Relaxed structures from a DFT study of these cases:
- a 2-atom In cluster on monolayer WSe2
- a single In adatom on monolayer WSe2
- a 3-atom In cluster on monolayer WSe2
- a 4-atom In cluster on monolayer WSe2
- a 5-atom In cluster on monolayer WSe2
- a 6-atom In cluster on monolayer WSe2

They can include metastable forms and reference structures, such as a clean host or a free molecule. Learned potentials proposed many of the starting structures, and made any amorphous part.

A slab (In6Se32W16), relaxed in r2SCAN+rVV10:
54
Lattice="13.1976 0 0 6.5988 11.4295 0 0 0 21.8" pbc="T T F"
Se 1.653 0.95 1.998
Se 4.947 0.951 2.009
Se 8.247 0.955 2.009
Se 11.549 0.954 2.007
Se 3.301 3.807 2.001
Se 6.598 3.807 2.006
Se 9.897 3.813 2.005
Se 13.2 3.807 2.001
Se 4.949 6.663 1.996
Se 8.249 6.657 1.987
Se 11.547 6.66 1.995
Se 14.847 6.667 1.998
Se 6.591 9.534 1.989
Se 9.903 9.538 1.99
Se 13.203 9.53 1.996
Se 16.492 9.527 1.996
W 8.249 8.571 3.635
W 11.552 8.573 3.647
W 0.007 0.006 3.669
W 3.294 0.004 3.675
W 6.598 -0.001 3.673
W 1.654 2.854 3.664
W 4.945 2.858 3.67
W 8.25 2.86 3.674
W 11.549 2.861 3.668
W 3.299 5.712 3.663
W 6.598 5.714 3.665
W 9.894 5.716 3.67
W 13.203 5.711 3.663
W 14.848 8.572 3.664
W 18.138 8.569 3.655
W 16.497 11.428 3.669
Se 1.651 0.954 5.344
Se 4.947 0.951 5.342
Se 8.251 0.953 5.338
Se 11.548 0.954 5.336
Se 3.297 3.81 5.335
Se 6.598 3.811 5.339
Se 9.9 3.813 5.342
Se 13.202 3.807 5.334
Se 4.946 6.668 5.33
Se 8.243 6.682 5.32
Se 11.551 6.675 5.319
Se 14.85 6.667 5.33
Se 6.603 9.513 5.306
Se 9.893 9.506 5.323
Se 13.195 9.519 5.329
Se 16.497 9.523 5.332
In 10.13 10.401 8.252
In 10.713 6.838 8.4
In 7.29 9.908 8.414
In 7.87 6.381 8.453
In 10.587 8.708 10.588
In 7.711 8.234 10.712

A slab (In6Se32W16), relaxed in PBEsol:
54
Lattice="13.0828 0 0 6.5414 11.33 0 0 0 21.6103" pbc="T T F"
Se 1.644 0.918 1.935
Se 9.787 3.779 1.941
Se 13.091 3.772 1.908
Se 11.438 6.627 1.949
Se 14.732 6.627 1.947
Se 4.911 0.942 1.98
Se 8.17 0.94 1.974
Se 11.443 0.918 1.951
Se 3.288 3.78 1.958
Se 6.54 3.779 1.97
Se 4.918 6.618 1.968
Se 8.158 6.62 1.957
Se 6.54 9.434 1.973
Se 9.814 9.441 1.977
Se 16.355 9.438 1.976
Se 13.085 9.454 1.971
W 0.016 0.003 3.631
W 3.263 0.005 3.646
W 1.63 2.804 3.593
W 4.916 2.833 3.647
W 8.17 2.83 3.642
W 11.451 2.835 3.579
W 6.544 5.663 3.648
W 9.793 5.673 3.614
W 13.091 5.657 3.588
W 16.357 5.682 3.626
W 8.175 8.493 3.648
W 11.461 8.507 3.644
W 14.709 8.502 3.646
W 16.346 11.328 3.646
W 4.907 8.497 3.653
W 13.086 11.329 3.659
Se 13.077 3.768 5.243
Se 4.899 0.948 5.327
Se 1.627 0.961 5.319
Se 8.186 0.952 5.332
Se 11.453 0.98 5.289
Se 3.242 3.777 5.283
Se 6.543 3.776 5.332
Se 9.839 3.783 5.283
Se 4.901 6.604 5.325
Se 8.185 6.604 5.322
Se 11.455 6.579 5.274
Se 14.704 6.583 5.298
Se 9.816 9.441 5.32
Se 13.086 9.436 5.336
Se 16.351 9.442 5.327
Se 6.543 9.453 5.321
In 13.363 3.26 7.993
In 11.65 5.882 8.09
In 9.822 3.545 8.181
In 3.273 4.024 8.239
In 11.413 0.912 8.255
In 14.543 6.524 8.285

A slab (In6Se32W16), relaxed in rev-vdW-DF2:
54
Lattice="13.2181 0 0 6.609 11.4472 0 0 0 21.8338" pbc="T T F"
Se 13.225 3.811 1.941
Se 1.661 0.93 1.967
Se 8.255 0.949 2.001
Se 11.562 0.931 1.983
Se 4.96 0.951 2.009
Se 3.319 3.818 1.988
Se 6.607 3.818 1.996
Se 9.892 3.816 1.973
Se 4.968 6.686 1.995
Se 8.243 6.688 1.986
Se 11.558 6.693 1.98
Se 14.881 6.693 1.977
Se 6.609 9.532 2.002
Se 9.914 9.54 2.006
Se 16.524 9.536 2.004
Se 13.22 9.552 1.997
W 1.645 2.834 3.634
W 11.572 2.865 3.623
W 13.226 5.714 3.63
W 0.017 0.002 3.669
W 3.296 0.004 3.685
W 4.968 2.862 3.683
W 8.252 2.858 3.677
W 6.611 5.722 3.684
W 9.894 5.731 3.652
W 16.528 5.741 3.663
W 4.958 8.584 3.688
W 8.26 8.581 3.686
W 11.579 8.597 3.68
W 14.861 8.591 3.681
W 13.22 11.445 3.694
W 16.514 11.444 3.682
Se 11.571 0.985 5.335
Se 3.279 3.816 5.327
Se 9.935 3.821 5.327
Se 13.213 3.809 5.298
Se 11.571 6.652 5.32
Se 14.859 6.655 5.34
Se 1.645 0.968 5.365
Se 4.952 0.958 5.373
Se 8.268 0.961 5.376
Se 6.611 3.815 5.377
Se 4.953 6.673 5.37
Se 8.267 6.672 5.368
Se 6.611 9.549 5.368
Se 9.918 9.537 5.369
Se 13.22 9.535 5.381
Se 16.52 9.539 5.371
In 13.525 3.284 8.133
In 11.757 5.951 8.227
In 9.839 3.599 8.311
In 11.514 0.912 8.385
In 3.366 4.093 8.368
In 14.713 6.669 8.419

A slab (In6Se32W16), relaxed in PBEsol:
54
Lattice="13.0828 0 0 6.5414 11.33 0 0 0 21.6103" pbc="T T F"
Se 8.167 0.95 1.943
Se 11.463 0.941 1.947
Se 16.358 9.43 1.948
Se 1.633 0.942 1.969
Se 4.904 0.946 1.968
Se 3.275 3.772 1.97
Se 6.542 3.775 1.966
Se 9.805 3.779 1.956
Se 13.09 3.777 1.955
Se 4.909 6.608 1.967
Se 8.173 6.612 1.963
Se 11.446 6.61 1.958
Se 14.72 6.603 1.955
Se 6.542 9.447 1.956
Se 9.81 9.445 1.962
Se 13.079 9.446 1.956
W 6.543 0.002 3.634
W 9.811 0.002 3.599
W 1.634 2.831 3.64
W 4.911 2.831 3.645
W 8.176 2.827 3.637
W 11.449 2.834 3.616
W 3.27 5.665 3.637
W 6.545 5.664 3.639
W 9.811 5.67 3.631
W 13.083 5.665 3.63
W 4.917 8.502 3.636
W 8.174 8.504 3.632
W 11.446 8.499 3.631
W 14.712 8.492 3.621
W 6.541 11.322 3.644
W 9.81 11.327 3.639
Se 1.629 0.944 5.321
Se 4.909 0.94 5.318
Se 8.193 0.932 5.297
Se 11.426 0.948 5.299
Se 3.271 3.778 5.313
Se 6.549 3.775 5.322
Se 9.819 3.774 5.3
Se 13.077 3.777 5.304
Se 4.906 6.611 5.311
Se 8.178 6.616 5.309
Se 11.45 6.611 5.303
Se 14.715 6.61 5.305
Se 6.539 9.444 5.325
Se 9.811 9.438 5.31
Se 13.085 9.44 5.306
Se 16.347 9.454 5.282
In 12.322 0.782 8.203
In 7.691 0.453 8.34
In 9.379 2.785 8.265
In 17.189 9.766 8.278
In 10.908 1.849 10.512
In 15.807 10.786 10.58

A slab (In6Se32W16), relaxed in rev-vdW-DF2:
54
Lattice="13.2181 0 0 6.609 11.4472 0 0 0 21.8338" pbc="T T F"
Se 1.652 0.954 1.995
Se 4.956 0.955 1.994
Se 8.25 0.96 1.963
Se 11.578 0.956 1.982
Se 3.307 3.815 2
Se 6.608 3.816 1.995
Se 9.911 3.816 1.989
Se 13.222 3.817 1.991
Se 4.957 6.677 1.996
Se 8.26 6.677 1.989
Se 11.566 6.677 1.991
Se 14.871 6.672 1.991
Se 6.609 9.54 1.977
Se 9.915 9.541 1.988
Se 13.216 9.54 1.989
Se 16.526 9.527 1.982
W 9.902 0.007 3.636
W 6.615 0.003 3.669
W 4.959 2.861 3.68
W 8.261 2.854 3.67
W 11.567 2.868 3.666
W 14.868 2.862 3.678
W 6.612 5.726 3.674
W 9.913 5.726 3.671
W 13.217 5.723 3.674
W 16.521 5.724 3.679
W 4.971 8.591 3.671
W 8.259 8.589 3.662
W 11.563 8.584 3.671
W 14.866 8.58 3.666
W 6.612 11.433 3.671
W 9.913 11.443 3.673
Se 8.275 0.944 5.337
Se 11.546 0.95 5.341
Se 16.516 9.558 5.339
Se 4.96 0.949 5.36
Se 1.649 0.95 5.359
Se 3.305 3.815 5.362
Se 6.615 3.816 5.361
Se 9.914 3.813 5.355
Se 13.215 3.816 5.358
Se 4.958 6.683 5.359
Se 8.262 6.686 5.351
Se 11.565 6.677 5.355
Se 14.868 6.678 5.358
Se 6.612 9.539 5.359
Se 9.91 9.536 5.354
Se 13.221 9.539 5.354
In 12.392 0.302 8.306
In 17.493 9.167 8.322
In 9.174 2.155 8.438
In 14.29 11.027 8.436
In 10.851 1.175 10.673
In 15.987 10.095 10.683
